Relaxed structures: In0.5Ga0.5P/In0.3125Al0.375Ga0.3125P on GaAs(001)

Each layer is strained to the substrate's lattice, and an alloy is one quasirandom cell.

Bulk In0.3125Al0.375Ga0.3125P, strained in its (001) plane (6 Al, 5 Ga, 5 In and 16 P atoms), relaxed in r2SCAN+rVV10:
32
Lattice="7.9917 0 0 0 7.9917 0 0 0 11.037" pbc="T T T"
Ga 0.027 3.997 0.692
Ga 3.964 3.998 0.69
Al 0.026 7.99 0.691
Ga 3.964 7.989 0.688
P 5.992 7.897 1.935
P 1.994 0.012 2.043
P 6.004 4.087 1.962
P 1.982 3.987 2.069
Al 1.983 1.983 3.371
In 6.017 1.982 3.371
Al 1.983 6.011 3.374
Ga 6.006 6.009 3.359
P 3.89 1.999 4.713
P 3.998 5.994 4.651
P 7.99 6.092 4.738
P 0.116 1.898 4.803
Al 0.03 0 6.209
In 0.036 4 6.205
In 3.963 4.002 6.209
In 3.965 7.987 6.213
P 6.09 0.1 7.591
P 5.995 3.898 7.679
P 1.897 7.979 7.703
P 2 4.003 7.793
Ga 6.009 1.982 9.043
Al 1.983 6.007 9.045
In 6.011 6.014 9.043
Al 1.981 1.981 9.05
P 3.996 1.983 10.375
P 7.989 1.997 10.401
P 3.892 6.005 10.427
P 0.109 5.995 10.456

A superlattice of the two layers (9 Al, 21 Ga, 18 In and 48 P atoms), relaxed in r2SCAN:
96
Lattice="7.9917 0 0 0 7.9917 0 0 0 33.55" pbc="T T T"
Ga 3.996 4.034 0.599
Ga 7.986 4.043 0.591
Ga 3.998 7.945 0.62
In 7.982 7.949 0.646
P 1.996 4.031 1.891
P 5.989 4.084 1.938
P 2.113 7.97 2.018
P 5.872 7.893 2.065
Ga 5.948 5.947 3.427
In 2.043 2.046 3.459
In 5.956 2.033 3.456
In 2.032 5.956 3.511
P 7.859 5.988 4.821
P 0.002 1.991 4.933
P 4.122 5.883 4.947
P 4.002 2.11 5.059
Ga 4.042 4.033 6.424
In 7.952 4.026 6.413
In 7.943 7.949 6.417
In 4.037 7.959 6.42
P 2.107 4.103 7.784
P 5.889 3.998 7.905
P 1.995 7.879 7.901
P 5.989 0.005 8.023
In 2.034 2.032 9.262
Ga 5.955 2.037 9.281
Ga 2.039 5.953 9.252
Ga 5.962 5.962 9.267
P 0.003 5.883 10.522
P 7.882 2.114 10.628
P 4.002 5.988 10.641
P 4.105 1.997 10.747
Ga 4.03 4.026 12.015
Ga 7.95 4.035 11.995
Ga 4.041 7.956 12.021
In 7.955 7.962 11.982
P 2.095 0.017 13.339
P 1.992 3.988 13.253
P 5.992 4.107 13.392
P 5.906 7.882 13.479
In 2.015 5.971 14.807
In 2.02 2.03 14.858
In 5.977 2.023 14.86
Ga 5.972 5.97 14.877
P 4.063 5.967 16.299
P 7.919 5.993 16.25
P 0.001 2.009 16.386
P 4 2.024 16.433
Ga 7.99 4.045 17.638
Ga 3.998 7.951 17.641
Al 7.99 7.956 17.612
Ga 3.998 4.04 17.705
P 6.004 7.89 18.922
P 1.968 4.028 19.015
P 6.022 4.099 18.98
P 1.988 7.959 18.958
Al 1.976 1.977 20.284
In 6.024 1.978 20.359
Al 1.98 6.016 20.357
Ga 6.018 6.017 20.365
P 3.994 5.997 21.638
P 3.87 1.998 21.664
P 0.008 6.096 21.736
P 0.137 1.895 21.767
Al 0.037 0.008 23.192
In 3.957 0.004 23.194
In 0.042 3.993 23.187
In 3.955 3.994 23.189
P 6.093 0.102 24.568
P 5.995 3.895 24.665
P 1.892 7.981 24.691
P 1.998 4.001 24.79
Al 1.975 1.975 26.045
Ga 6.014 1.975 26.036
Al 1.977 6.013 26.041
In 6.018 6.019 26.037
P 0.001 1.988 27.411
P 3.993 1.966 27.356
P 3.889 6.021 27.416
P 0.114 6 27.475
Ga 3.959 0.002 28.746
Ga 0.035 3.989 28.746
Ga 3.962 3.99 28.675
Al 0.03 0.002 28.766
P 5.968 4.078 29.959
P 5.986 7.9 30.005
P 1.999 0.028 30.142
P 2.03 3.966 30.095
In 5.972 2.011 31.416
Al 2.014 5.975 31.405
Ga 5.966 5.971 31.382
Al 2.023 2.015 31.487
P 7.981 5.906 32.677
P 0.073 2.089 32.823
P 3.997 5.991 32.76
P 3.928 1.991 32.905
